Relaxed point defects in Ag2MgSiSe3S (Cm)

Each is one defect in a periodic cell, named by the atoms that it adds and removes. Nearby atoms may have rearranged, and its site needn't be the most stable one. Unless it was free, the lattice is the bulk crystal's, which may come from another functional.

S in place of one Mg atom (Ag12Mg5S7Se18Si6, charge -1, atomic moments summing to 0.7 μB), loosely relaxed in r2SCAN:
48
Lattice="3.9656 8.0941 -5.9898 4.0334 8.0941 5.9865 7.999 -8.0941 -0.0033" pbc="T T T"
S 11.643 0.116 -4.437
S 7.788 3.975 -4.332
Si 9.975 0.052 -3.206
Si 6.051 3.759 -3.105
Mg 9.987 4.015 -3.129
S 5.87 7.137 -2.646
Se 5.973 10.3 -2.002
Se 10.02 -1.82 -1.845
Se 9.987 6.24 -1.778
Se 5.949 -2.259 -1.708
Se 10.015 1.832 -1.745
Se 2.021 1.854 -1.716
Se 5.948 1.976 -1.7
Se 14.062 5.969 -1.708
Se 9.974 9.936 -1.724
Se 6.079 5.378 -1.424
Ag 12.201 2.357 -0.154
Ag 8.044 -1.764 -0.128
Ag 8.02 1.809 -0.061
Ag 11.983 5.917 -0.085
Ag 7.757 10.108 -0.149
Ag 11.976 10.199 -0.053
Ag 8.03 -6.043 0.04
Ag 3.838 6.118 0.027
Ag 3.97 -2.106 0.076
Ag 3.966 2.131 0.119
Ag 8.224 6.231 0.136
Ag 8.052 14.368 0.052
Se 8.235 -3.869 1.498
Se 8.222 3.992 1.519
Se 12.092 8.064 1.503
Se 4.241 8.245 1.491
Se 8.268 12.128 1.523
Se 4.273 -0.002 1.583
S 3.824 4.162 1.615
S 7.776 8.191 1.592
S 7.899 0.009 1.684
S 11.812 4.066 1.657
Mg 9.902 7.958 2.841
Si 6.102 0.024 2.863
Mg 10.05 0.036 2.892
Mg 5.96 4.035 2.881
Si 10.061 4.018 2.899
Si 2.075 4.141 2.906
Si 6.057 8.122 2.887
Mg 6.005 12.118 2.854
Se 6.052 6.269 4.225
Se 10.064 2.212 4.277

S in place of one Si atom (Ag12Mg6S7Se18Si5, charge +1, atomic moments summing to 0.7 μB), loosely relaxed in r2SCAN:
48
Lattice="3.9656 8.0941 -5.9898 4.0334 8.0941 5.9865 7.999 -8.0941 -0.0033" pbc="T T T"
S 11.775 0.03 -4.33
S 7.842 4.093 -4.303
Mg 5.989 8.099 -3.176
Si 10.041 0.004 -3.073
Si 6.076 4.076 -3.081
Mg 9.991 4.03 -3.033
Se 1.938 1.849 -1.756
Se 13.981 5.9 -1.762
Se 6.019 10.283 -1.754
Se 5.985 -2.226 -1.74
Se 10.041 -1.857 -1.741
Se 10.025 1.819 -1.673
Se 5.981 2.226 -1.744
Se 6.054 5.929 -1.745
Se 10.126 6.193 -1.568
Se 9.884 10.01 -1.564
Ag 8.026 -1.968 -0.072
Ag 7.974 1.888 -0.052
Ag 3.903 2.245 -0.085
Ag 7.937 -6.185 -0.022
Ag 3.944 -2.145 -0.049
Ag 12.058 2.135 -0.009
Ag 4.049 5.877 -0.027
Ag 8.056 6.141 -0.01
Ag 11.915 10.33 -0.001
Ag 7.899 14.346 -0.002
Ag 12.128 5.91 0.112
Ag 7.885 10.015 0.107
Se 4.218 0.05 1.33
Se 8.225 -4.05 1.537
S 7.817 -0.041 1.534
Se 8.199 4.006 1.542
Se 4.245 8.059 1.499
Se 12.24 8.14 1.539
Se 8.274 12.189 1.515
S 3.83 4.039 1.669
S 11.807 3.997 1.673
S 7.812 8.047 1.673
Mg 10.011 -0.001 2.844
S 6.138 -0.023 2.867
Si 2.073 4.043 2.899
Si 10.049 4.018 2.91
Mg 14.008 4.05 2.858
Mg 5.978 4.054 2.941
Si 6.055 8.082 2.902
Mg 9.995 8.091 2.887
Se 9.97 2.17 4.251
Se 5.973 6.267 4.295

Se in place of one Ag atom (Ag11Mg6S6Se19Si6, charge +1), relaxed in r2SCAN:
48
Lattice="3.9656 8.0941 -5.9898 4.0334 8.0941 5.9865 7.999 -8.0941 -0.0033" pbc="T T T"
S 7.707 4.024 -4.402
S 11.769 -0.13 -4.011
Mg 9.746 3.995 -3.06
Si 5.977 4.057 -3.128
Si 9.817 -0.003 -2.961
Mg 6.134 8.153 -3.039
Se 5.946 -2.185 -1.816
Se 1.991 1.886 -1.831
Se 5.969 2.223 -1.769
Se 5.988 5.889 -1.762
Se 10.034 6.218 -1.783
Se 10.053 9.891 -1.766
Se 9.916 -1.889 -1.708
Se 9.936 1.837 -1.653
Se 14.03 5.935 -1.743
Se 6.025 10.326 -1.638
Ag 12.153 10.335 -0.2
Ag 3.98 -2.193 -0.06
Ag 3.968 2.137 -0.053
Ag 8.013 6.21 -0.096
Ag 7.839 -2.003 -0.016
Ag 11.969 2.133 0.024
Ag 3.994 5.867 -0.048
Ag 12.02 6.054 -0.034
Ag 8.097 9.987 0.002
Ag 7.889 1.877 0.059
Ag 8.054 14.434 0.058
Se 8.463 -6.42 0.691
Se 4.276 -0.02 1.471
Se 8.158 4.079 1.471
S 11.744 4.119 1.526
Se 4.215 8.045 1.458
Se 12.198 8.197 1.49
Se 8.169 12.184 1.478
Se 8.223 -4.163 1.626
S 7.856 -0.095 1.611
S 7.783 8.071 1.597
S 3.821 4.012 1.658
Si 10.017 4.053 2.812
Mg 13.875 4.067 2.766
Si 6.036 8.108 2.841
Mg 9.927 8.127 2.833
Si 6.097 -0.034 2.852
Mg 10.018 0.083 2.854
Mg 5.991 4.044 2.897
Si 2.177 4.046 3.003
Se 10.219 2.283 4.186
Se 5.993 6.294 4.245

Se in place of one Mg atom (Ag12Mg5S6Se19Si6, charge -2), loosely relaxed in r2SCAN:
48
Lattice="3.9656 8.0941 -5.9898 4.0334 8.0941 5.9865 7.999 -8.0941 -0.0033" pbc="T T T"
S 11.625 0.078 -4.425
S 7.738 4.015 -4.312
Si 9.931 0.007 -3.241
Si 6.039 3.639 -3.051
Mg 9.905 4.036 -3.075
Se 5.792 7.119 -2.034
Se 9.903 -1.854 -1.869
Se 10.031 10.004 -1.861
Se 6.049 10.303 -1.94
Se 6.044 1.747 -1.782
Se 9.932 1.799 -1.769
Se 9.999 6.31 -1.777
Se 14.013 5.932 -1.686
Se 5.973 -2.361 -1.62
Se 2.081 1.843 -1.557
Se 6.02 4.905 -1.182
Ag 7.893 7.23 -0.536
Ag 12.101 2.355 -0.25
Ag 3.838 6.552 -0.155
Ag 11.949 5.754 -0.056
Ag 7.957 10.121 -0.132
Ag 7.958 -6.094 0.02
Ag 8.063 -1.846 -0.014
Ag 11.889 10.22 0.012
Ag 3.915 -2.036 0.075
Ag 7.981 2.042 0.054
Ag 4.205 2.273 0.12
Ag 8.009 14.333 0.073
Se 12.068 7.999 1.43
Se 4.346 0.071 1.496
S 3.747 4.32 1.545
Se 8.295 4.252 1.452
Se 8.18 -3.951 1.561
S 7.98 0.051 1.634
Se 8.246 12.099 1.593
S 11.816 3.965 1.705
S 7.785 8.161 1.739
Se 4.241 8.354 1.653
Mg 5.963 4.102 2.707
Si 6.153 0.034 2.77
Mg 9.929 7.743 2.823
Si 10.023 3.977 2.911
Si 2.077 4.114 2.899
Mg 5.996 12.041 2.93
Mg 10.044 0.005 2.96
Si 6.065 8.137 3.003
Se 9.976 2.179 4.307
Se 6.008 6.223 4.259

Se in place of one Mg atom (Ag12Mg5S6Se19Si6, charge -1, atomic moments summing to 0.7 μB), loosely relaxed in r2SCAN:
48
Lattice="3.9656 8.0941 -5.9898 4.0334 8.0941 5.9865 7.999 -8.0941 -0.0033" pbc="T T T"
S 7.729 3.953 -4.35
S 11.677 0.094 -4.343
Si 9.966 0.024 -3.175
Si 6.006 3.671 -3.11
Mg 9.902 4.027 -3.09
Se 5.995 7.226 -2.166
Se 6.026 10.328 -1.9
Se 10.019 -1.827 -1.78
Se 14.005 5.939 -1.758
Se 9.998 9.984 -1.813
Se 9.92 1.827 -1.729
Se 5.978 1.852 -1.728
Se 10.007 6.282 -1.738
Se 5.971 -2.36 -1.602
Se 1.974 1.842 -1.612
Se 6.205 5.038 -1.275
Ag 7.955 7.308 -0.46
Ag 12.07 2.378 -0.211
Ag 12.009 5.783 -0.055
Ag 4.068 6.226 -0.127
Ag 7.912 10.184 -0.078
Ag 7.888 -6.135 0.029
Ag 8.069 -1.849 -0.05
Ag 11.93 10.146 -0.019
Ag 7.942 14.458 0.014
Ag 3.902 -2.087 0.052
Ag 4.035 2.106 0.111
Ag 7.962 2.071 0.069
Se 8.173 -3.961 1.532
S 3.788 4.194 1.545
Se 8.276 4.273 1.466
Se 12.11 7.986 1.498
Se 4.258 8.259 1.514
Se 4.217 -0.028 1.613
S 7.857 0.051 1.595
Se 8.219 12.2 1.581
S 11.815 3.998 1.713
S 7.825 8.248 1.781
Si 6.109 0.012 2.838
Mg 10.008 -0.004 2.824
Mg 5.987 4.084 2.761
Si 10.016 3.988 2.907
Mg 13.974 3.997 2.941
Si 2.062 4.104 2.86
Mg 9.962 7.791 2.893
Si 6.04 8.139 2.956
Se 9.974 2.14 4.235
Se 5.98 6.249 4.244

Ag in place of one S atom (Ag13Mg6S5Se18Si6, charge +1), loosely relaxed in r2SCAN:
48
Lattice="3.9656 8.0941 -5.9898 4.0334 8.0941 5.9865 7.999 -8.0941 -0.0033" pbc="T T T"
S 7.778 4.068 -4.349
Ag 4.029 6.709 -3.482
Si 6.081 4.035 -3.073
Si 10.064 -0.092 -3.048
Mg 9.885 3.977 -3.021
Mg 6.332 8.233 -2.956
Se 5.96 -2.2 -1.79
Se 2.176 1.821 -1.753
Se 9.924 1.778 -1.699
Se 6.024 2.219 -1.728
Se 6.033 5.912 -1.726
Se 13.892 5.913 -1.737
Se 9.995 6.242 -1.746
Se 10.018 9.956 -1.75
Se 9.667 -1.904 -1.57
Se 5.971 10.367 -1.638
Ag 8.081 -5.65 -0.487
Ag 8.039 13.973 -0.278
Ag 3.848 5.944 -0.19
Ag 4.041 -2.146 0.002
Ag 11.859 2.083 -0.004
Ag 8.121 6.285 0.049
Ag 8.025 10.031 -0.038
Ag 7.981 1.826 0.054
Ag 4.104 2.27 0.075
Ag 11.921 5.929 0.062
Ag 11.939 10.216 0.054
Ag 7.675 -2.131 0.23
Se 4.349 0.033 1.473
Se 8.179 4.055 1.456
Se 4.26 8.043 1.493
Se 12.258 8.081 1.518
Se 8.152 -4.266 1.65
S 11.76 3.99 1.637
S 7.858 8.173 1.632
Se 8.189 12.197 1.606
S 7.861 -0.066 1.667
S 3.783 4.14 1.673
Si 6.091 8.1 2.85
Mg 10.037 8.108 2.846
Si 6.134 0.001 2.913
Mg 10.047 0.006 2.851
Si 2.057 4.06 2.927
Mg 5.98 4.065 2.852
Si 9.997 4.05 2.855
Mg 13.846 4.051 2.97
Se 9.915 2.214 4.223
Se 6.129 6.271 4.22

Ag in place of one S atom (Ag13Mg6S5Se18Si6, charge -1), loosely relaxed in r2SCAN:
48
Lattice="3.9656 8.0941 -5.9898 4.0334 8.0941 5.9865 7.999 -8.0941 -0.0033" pbc="T T T"
Ag 5.11 6.743 -5.575
S 7.736 4.051 -4.383
Ag 11.584 0.273 -4.183
Mg 6.144 8.098 -3.298
Mg 9.861 3.919 -3.079
Si 5.982 4.116 -3.135
Si 13.946 3.984 -3.044
Si 9.664 0.011 -2.918
Se 5.935 2.251 -1.812
Se 5.944 -2.213 -1.723
Se 14.145 5.78 -1.663
Se 5.963 5.937 -1.75
Se 10.054 6.16 -1.741
Se 10.051 9.894 -1.692
Se 5.967 10.206 -1.712
Se 9.673 -1.897 -1.58
Se 9.606 1.876 -1.521
Ag 11.812 2.168 -0.152
Ag 3.898 -2.171 -0.087
Ag 3.848 5.894 -0.134
Ag 8.018 6.102 -0.086
Ag 4.036 2.198 -0.043
Ag 12.112 6.036 -0.03
Ag 12.17 10.139 -0.045
Ag 7.985 10.26 -0.003
Ag 1.314 1.413 0.239
Ag 7.783 -2.162 0.264
Ag 7.706 1.883 0.26
Se 4.128 8.092 1.383
S 7.741 8.132 1.388
Se 8.233 12.462 1.408
Se 4.446 -0.01 1.48
Se 8.157 -4.396 1.555
S 3.71 4.03 1.641
Se 8.146 4.07 1.615
S 11.696 4.052 1.569
Se 11.875 8.09 1.601
S 7.941 -0.108 1.737
Mg 13.887 4.271 2.709
Si 6.019 8.139 2.654
Mg 5.872 3.96 2.863
Si 10.032 4.001 2.939
Mg 9.689 8.082 2.877
Si 6.181 -0.059 2.951
Mg 10.086 -0.039 3.013
Se 6.156 10.057 3.875
Se 6.001 6.292 3.994
Se 10.264 2.219 4.343

Ag in place of one Se atom (Ag13Mg6S6Se17Si6, charge +1), loosely relaxed in r2SCAN:
48
Lattice="3.9656 8.0941 -5.9898 4.0334 8.0941 5.9865 7.999 -8.0941 -0.0033" pbc="T T T"
S 11.771 -0.002 -4.4
S 7.809 3.972 -4.314
Mg 10.1 4.275 -3.254
Mg 5.905 8.016 -3.169
Si 10.021 0.106 -3.142
Si 6.013 4.047 -3.106
Mg 10.006 -3.935 -2.985
Ag 8.735 1.996 -2.443
Se 5.805 10.255 -1.864
Se 6.066 2.123 -1.789
Se 14.033 5.848 -1.758
Se 5.992 -2.21 -1.686
Se 10.077 -1.696 -1.69
Se 2.032 1.881 -1.699
Se 5.967 5.843 -1.727
Se 9.947 6.287 -1.712
Se 9.933 9.97 -1.709
Ag 11.966 5.598 -0.182
Ag 7.951 -6.229 -0.065
Ag 8.045 -1.794 -0.069
Ag 7.766 10.009 -0.128
Ag 4.008 -2.193 0.024
Ag 4.019 2.06 0.009
Ag 7.918 6.311 -0.012
Ag 8.027 14.271 -0.012
Ag 3.991 5.921 0.065
Ag 11.901 10.04 0.082
Ag 7.761 2.016 0.202
Ag 12.372 2.254 0.212
Se 8.293 -4.013 1.398
Se 12.215 7.81 1.391
Se 4.222 -0.042 1.549
Se 8.276 4.146 1.533
Se 8.223 12.109 1.525
S 3.861 3.989 1.65
Se 4.217 8.103 1.561
S 7.79 8.172 1.634
S 7.809 0.002 1.685
S 11.855 4.076 1.793
Mg 9.997 7.957 2.749
Si 2.08 4.055 2.836
Si 6.052 0.041 2.928
Mg 9.983 0.007 2.918
Mg 6.023 4.08 2.903
Si 6.075 8.134 2.927
Si 10.069 4.029 2.971
Se 9.945 2.194 4.304
Se 6.058 6.285 4.27

Ag in place of one Se atom (Ag13Mg6S6Se17Si6, charge +3), loosely relaxed in r2SCAN:
48
Lattice="3.9656 8.0941 -5.9898 4.0334 8.0941 5.9865 7.999 -8.0941 -0.0033" pbc="T T T"
S 11.72 -0.016 -4.433
S 7.768 4.014 -4.376
Mg 9.908 5.28 -3.911
Si 9.949 -0.306 -3.348
Ag 8.721 1.885 -3.28
Si 6.015 4.059 -3.078
Mg 5.862 7.989 -3.104
Si 10.024 8.19 -2.899
Mg 2.023 4.11 -2.814
Se 6.311 2.096 -1.844
Se 14.071 5.825 -1.775
Se 5.791 10.233 -1.833
Se 5.953 5.831 -1.68
Se 6.028 -2.214 -1.628
Se 10.118 -1.629 -1.558
Se 2.186 1.837 -1.577
Se 9.971 6.326 -1.595
Se 9.886 10.067 -1.646
Ag 12.026 5.406 -0.231
Ag 8.057 -6.222 -0.116
Ag 3.967 -2.116 -0.07
Ag 7.722 10.032 -0.061
Ag 11.955 10.103 -0.063
Ag 8.063 -2.007 0.026
Ag 4.358 1.909 -0.02
Ag 7.894 6.336 0.003
Ag 8.052 14.193 0.027
Ag 12.511 2.409 0.319
Ag 4.144 5.935 0.253
Ag 7.432 2.013 0.485
Se 12.155 7.724 1.269
Se 8.127 -4.143 1.533
S 3.785 3.89 1.597
Se 8.273 4.178 1.562
Se 4.235 8.199 1.573
Se 8.174 12.106 1.617
Se 4.243 -0.109 1.665
S 7.781 8.178 1.661
S 7.755 -0.07 1.761
S 11.9 4.162 1.898
Si 2.03 4.015 2.837
Mg 5.954 4.111 2.849
Mg 9.919 7.932 2.816
Mg 9.99 -0.02 2.901
Si 10.046 4.03 3
Si 6.073 8.159 2.955
Se 10.02 2.166 4.291
Se 6.004 6.286 4.261

Ag in place of one Se atom (Ag13Mg6S6Se17Si6, charge -1), loosely relaxed in r2SCAN:
48
Lattice="3.9656 8.0941 -5.9898 4.0334 8.0941 5.9865 7.999 -8.0941 -0.0033" pbc="T T T"
S 3.837 7.637 -4.561
S 7.792 4.038 -4.294
Mg 5.879 7.968 -3.192
Si 10.252 -0.156 -3.07
Si 6.049 3.969 -3.055
Mg 9.903 4.101 -2.888
Ag 10.975 1.755 -1.869
Se 14.006 5.813 -1.846
Se 5.722 10.191 -1.794
Se 10.009 -2.027 -1.682
Se 6.179 2.143 -1.656
Se 5.961 5.812 -1.696
Se 9.949 6.411 -1.726
Se 9.934 10.01 -1.668
Se 2.002 1.698 -1.642
Se 5.923 -2.2 -1.533
Ag 8.586 2.63 -0.832
Ag 10.918 3.771 -0.239
Ag 12.083 6.312 -0.151
Ag 7.775 9.739 -0.173
Ag 8.016 13.767 -0.153
Ag 4.082 2.145 -0.086
Ag 11.98 10.191 0.049
Ag 7.998 -6.418 0.148
Ag 3.866 -2.099 0.124
Ag 8.036 -1.802 0.085
Ag 7.977 5.968 0.062
Ag 3.922 6.086 0.11
Se 8.09 -4.114 1.489
Se 4.253 8.293 1.48
Se 4.212 0.077 1.563
S 7.809 0.169 1.627
S 3.727 4.002 1.61
Se 8.237 11.841 1.594
Se 8.24 3.896 1.676
S 7.829 8 1.669
Se 12.281 8.096 1.652
S 11.838 4.25 1.933
Si 9.953 -4.15 2.821
Mg 9.992 0.034 2.83
Mg 5.901 4.01 2.842
Si 6.093 0.121 2.888
Si 6.038 8.032 2.873
Mg 10.019 8 2.926
Mg 6.04 11.976 3.002
Si 10.061 4.065 3.088
Se 6.052 6.171 4.196
Se 10.061 2.169 4.37

Ag in place of one Se atom (Ag13Mg6S6Se17Si6, charge -3), loosely relaxed in r2SCAN:
48
Lattice="3.9656 8.0941 -5.9898 4.0334 8.0941 5.9865 7.999 -8.0941 -0.0033" pbc="T T T"
S 11.491 0.095 -4.44
S 7.794 4.411 -4.43
Mg 5.793 8.136 -3.455
Si 9.845 0.042 -3.107
Mg 9.93 4.174 -3.127
Si 6.06 4.273 -3.116
Mg 5.777 0.048 -2.54
Se 2.124 1.847 -1.976
Se 9.968 -1.819 -1.753
Se 9.923 1.907 -1.776
Se 5.998 6.153 -1.773
Se 6.015 10.164 -1.772
Se 5.825 -2.428 -1.7
Se 5.925 2.512 -1.686
Se 10.103 6.258 -1.66
Se 10.167 9.977 -1.692
Se 14.19 5.674 -1.588
Ag 7.83 -1.528 -0.171
Ag 7.907 1.441 -0.106
Ag 11.977 2.107 -0.097
Ag 8.298 -6.07 -0.04
Ag 4.065 5.713 -0.017
Ag 8.056 6.065 0.018
Ag 8.121 10.042 -0.037
Ag 8.388 14.488 -0.029
Ag 12.058 6.034 0.071
Ag 12.062 10.372 0.147
Ag 5.521 0.055 0.352
Ag 3.202 -1.341 0.594
Ag 3.139 1.368 0.56
Se 8.264 3.786 1.376
Se 4.277 8.003 1.403
Se 8.245 12.289 1.441
Se 8.247 -3.94 1.53
S 3.76 3.753 1.541
S 11.821 3.966 1.607
S 7.96 8.089 1.594
Se 11.939 8.154 1.684
S 8.285 -0.109 1.952
Mg 6.019 3.884 2.716
Si 6.152 8.061 2.717
Si 6.233 0.006 2.796
Mg 13.999 4.112 2.761
Si 2.081 3.947 2.903
Si 10.048 3.89 2.872
Mg 10.344 -0.155 3.137
Se 6.145 6.177 3.984
Se 10.157 2.106 4.35

Ag in place of one Se atom (Ag13Mg6S6Se17Si6, charge +2, atomic moments summing to 0.6 μB), loosely relaxed in r2SCAN:
48
Lattice="3.9656 8.0941 -5.9898 4.0334 8.0941 5.9865 7.999 -8.0941 -0.0033" pbc="T T T"
S 11.745 -0.108 -4.429
S 7.767 4.031 -4.386
Mg 9.946 5.195 -3.904
Si 9.977 -0.084 -3.229
Si 6.014 4.058 -3.084
Mg 5.857 7.98 -3.133
Ag 8.896 2.083 -3.029
Mg 10.021 -3.968 -2.842
Se 6.259 2.093 -1.861
Se 5.782 10.229 -1.861
Se 14.021 5.828 -1.793
Se 5.96 5.829 -1.684
Se 6.007 -2.22 -1.632
Se 10.089 -1.669 -1.595
Se 2.137 1.842 -1.594
Se 9.975 6.326 -1.637
Se 9.932 10.066 -1.637
Ag 12.011 5.419 -0.192
Ag 8.005 -6.337 -0.096
Ag 7.72 10.001 -0.104
Ag 3.959 -2.059 -0.038
Ag 8.057 -1.958 0.025
Ag 4.321 1.965 -0.044
Ag 7.906 6.324 0
Ag 8.002 14.129 -0.013
Ag 11.943 9.999 0.103
Ag 4.059 5.954 0.184
Ag 12.447 2.369 0.254
Ag 7.545 2.014 0.359
Se 12.177 7.706 1.339
Se 8.162 -4.152 1.468
S 3.797 3.918 1.6
Se 8.283 4.162 1.558
Se 4.228 8.182 1.575
Se 8.185 12.065 1.603
Se 4.241 -0.047 1.656
S 7.768 -0.04 1.737
S 7.788 8.169 1.663
S 11.883 4.102 1.9
Si 2.027 4.022 2.819
Mg 9.97 7.928 2.779
Mg 9.988 0.002 2.915
Mg 5.969 4.107 2.855
Si 10.049 4.007 3.016
Si 6.073 8.157 2.953
Si 6.066 0.11 3.07
Se 9.961 2.165 4.336
Se 6.005 6.28 4.257

Ag in place of one Se atom (Ag13Mg6S6Se17Si6, charge -2, atomic moments summing to 0.5 μB), loosely relaxed in r2SCAN:
48
Lattice="3.9656 8.0941 -5.9898 4.0334 8.0941 5.9865 7.999 -8.0941 -0.0033" pbc="T T T"
S 11.554 0.056 -4.406
S 7.791 4.353 -4.378
Mg 5.815 8.093 -3.356
Si 9.885 0.038 -3.095
Si 6.073 4.173 -3.069
Mg 9.968 4.158 -3.126
Mg 5.825 0.025 -2.81
Se 2.1 1.824 -1.936
Se 9.928 1.908 -1.766
Se 6.005 10.196 -1.753
Se 5.789 -2.308 -1.66
Se 9.967 -1.815 -1.731
Se 5.859 2.358 -1.657
Se 5.999 6.041 -1.725
Se 10.134 6.289 -1.714
Se 10.185 9.962 -1.731
Se 14.17 5.734 -1.643
Ag 7.81 -1.568 -0.154
Ag 7.86 1.556 -0.102
Ag 11.963 2.155 -0.067
Ag 8.128 10.045 -0.093
Ag 8.233 -6.107 -0.031
Ag 4.028 5.711 0.015
Ag 12.064 5.998 0.042
Ag 8.094 6.092 -0.032
Ag 8.306 14.398 -0.033
Ag 12.045 10.397 0.133
Ag 5.452 0.038 0.43
Ag 3.127 -1.385 0.621
Ag 3.063 1.349 0.598
Se 8.3 3.879 1.417
Se 4.299 8.02 1.382
Se 8.262 -3.955 1.517
S 3.773 3.74 1.548
S 7.926 8.097 1.546
Se 8.274 12.22 1.487
S 11.844 4.018 1.648
Se 12.019 8.152 1.615
S 8.316 -0.054 1.824
Mg 6.027 3.911 2.727
Si 6.147 8.059 2.727
Si 6.297 0.02 2.765
Mg 14.025 4.101 2.812
Si 2.095 3.961 2.895
Si 10.077 3.979 2.903
Mg 10.357 -0.084 3.078
Se 6.136 6.184 4.013
Se 10.133 2.175 4.342

Ag in place of one Mg atom (Ag13Mg5S6Se18Si6, charge -1), relaxed in r2SCAN:
48
Lattice="3.9656 8.0941 -5.9898 4.0334 8.0941 5.9865 7.999 -8.0941 -0.0033" pbc="T T T"
S 11.716 0.005 -4.366
S 7.782 4.037 -4.311
Si 10.011 0.005 -3.127
Mg 9.958 4.047 -3.105
Ag 5.966 8.071 -3.126
Si 6.038 4.035 -3.042
Se 5.991 -2.213 -1.717
Se 9.989 -1.834 -1.75
Se 1.984 1.84 -1.735
Se 9.994 1.837 -1.741
Se 5.982 2.164 -1.721
Se 5.999 5.83 -1.687
Se 14.001 5.925 -1.731
Se 10.009 6.261 -1.746
Se 9.999 9.933 -1.743
Se 5.996 10.344 -1.708
Ag 7.978 -6.195 0.013
Ag 3.987 -2.162 0.014
Ag 8.007 -1.876 -0.007
Ag 7.988 1.88 -0.025
Ag 3.977 2.15 0.006
Ag 12.004 2.208 -0.023
Ag 3.984 5.911 -0.013
Ag 11.991 5.937 -0.016
Ag 7.999 6.186 -0.022
Ag 7.978 10 -0.016
Ag 11.968 10.259 -0.008
Ag 7.972 14.297 0.013
Se 8.23 -4.03 1.535
Se 4.303 -0.002 1.483
Se 8.229 4.042 1.527
Se 4.232 8.105 1.505
Se 12.169 8.096 1.521
Se 8.247 12.134 1.538
S 7.807 8.09 1.645
S 7.868 0.01 1.661
S 3.803 4.051 1.672
S 11.814 4.057 1.67
Si 6.083 0.003 2.866
Mg 10.02 0.017 2.884
Mg 5.976 4.043 2.879
Si 2.062 4.053 2.94
Si 10.06 4.051 2.906
Mg 14.006 4.052 2.874
Si 6.059 8.092 2.893
Mg 9.96 8.078 2.887
Se 10.029 2.217 4.264
Se 6.026 6.254 4.256

Mg in place of one S atom (Ag12Mg7S5Se18Si6, charge +2), loosely relaxed in r2SCAN:
48
Lattice="3.9656 8.0941 -5.9898 4.0334 8.0941 5.9865 7.999 -8.0941 -0.0033" pbc="T T T"
S 7.744 4.078 -4.362
Si 9.987 0.077 -3.208
Mg 4.054 6.721 -3.174
Mg 9.842 3.999 -3.034
Si 6.103 4.091 -3.033
Mg 7.564 8.223 -2.082
Se 6.026 -2.198 -1.827
Se 2.151 1.822 -1.76
Se 9.955 6.287 -1.781
Se 9.892 9.871 -1.819
Se 9.786 -1.858 -1.71
Se 9.808 1.82 -1.71
Se 5.965 2.263 -1.73
Se 13.831 5.816 -1.721
Se 6.016 5.991 -1.682
Se 5.913 10.194 -1.724
Ag 8.022 -5.591 -0.563
Ag 8.115 13.696 -0.591
Ag 11.82 2.058 -0.095
Ag 3.788 5.969 -0.056
Ag 4.168 -2.155 -0.004
Ag 11.774 10.254 -0.002
Ag 7.856 -2.316 0.112
Ag 7.907 1.801 0.074
Ag 4.062 2.217 0.086
Ag 11.86 5.911 0.071
Ag 8.153 6.301 0.144
Ag 7.763 10.398 0.084
Se 8.133 4.044 1.437
Se 4.378 -0.001 1.464
Se 4.218 8.078 1.511
Se 12.124 8.115 1.459
S 7.987 -0.171 1.565
S 11.697 3.941 1.591
S 7.817 8.291 1.553
Se 8.11 -4.357 1.674
S 3.737 4.098 1.667
Se 8.168 12.447 1.683
Si 6.254 -0.031 2.746
Mg 5.936 4.048 2.825
Si 9.955 4.037 2.834
Si 6.067 8.116 2.825
Mg 9.961 8.148 2.846
Mg 10.059 -0.033 2.927
Si 2.022 3.964 2.926
Mg 13.731 4.015 2.959
Se 9.816 2.219 4.227
Se 6.254 6.264 4.155

Mg in place of one S atom (Ag12Mg7S5Se18Si6, charge -2), loosely relaxed in r2SCAN:
48
Lattice="3.9656 8.0941 -5.9898 4.0334 8.0941 5.9865 7.999 -8.0941 -0.0033" pbc="T T T"
Ag 4.333 7.063 -5.14
S 7.677 4.089 -4.359
Mg 12.016 1.235 -3.627
Mg 6.415 7.704 -3.544
Si 9.83 -0.037 -3.102
Si 5.964 4.014 -3.053
Mg 9.811 3.977 -3.133
Si 13.833 4.174 -3.001
Se 5.986 9.976 -1.976
Se 5.869 -2.239 -1.763
Se 10.003 9.879 -1.781
Se 9.79 -1.911 -1.69
Se 6.006 2.194 -1.689
Se 5.991 5.87 -1.715
Se 10.125 6.145 -1.713
Se 9.728 1.869 -1.621
Se 14.588 6.252 -0.989
Ag 8.177 -6.7 -0.365
Ag 11.992 2.115 -0.238
Ag 3.7 -2.154 -0.097
Ag 3.888 2.198 -0.055
Ag 8.058 6.121 -0.086
Ag 3.85 5.891 -0.041
Ag 12.235 6.007 -0.041
Ag 11.96 10.218 0.014
Ag 7.87 10.254 -0.048
Ag 7.813 -2.144 0.077
Ag 8.052 1.664 0.35
Se 7.846 -4.527 1.313
Se 4.705 -0.055 1.308
Se 4.181 8.112 1.44
S 7.821 8.139 1.411
Se 8.146 4.016 1.507
S 11.718 4.021 1.542
Se 8.238 12.389 1.478
S 3.699 3.996 1.619
Se 11.936 8.108 1.589
S 8.138 -0.31 1.835
Mg 13.908 4.147 2.712
Si 6.094 8.068 2.684
Mg 5.854 4.007 2.781
Si 6.303 -0.109 2.929
Si 10.014 4.023 2.851
Mg 9.786 8.101 2.914
Mg 10.244 -0.13 3.223
Se 5.962 6.273 4.041
Se 6.158 9.969 3.964
Se 10 2.234 4.252
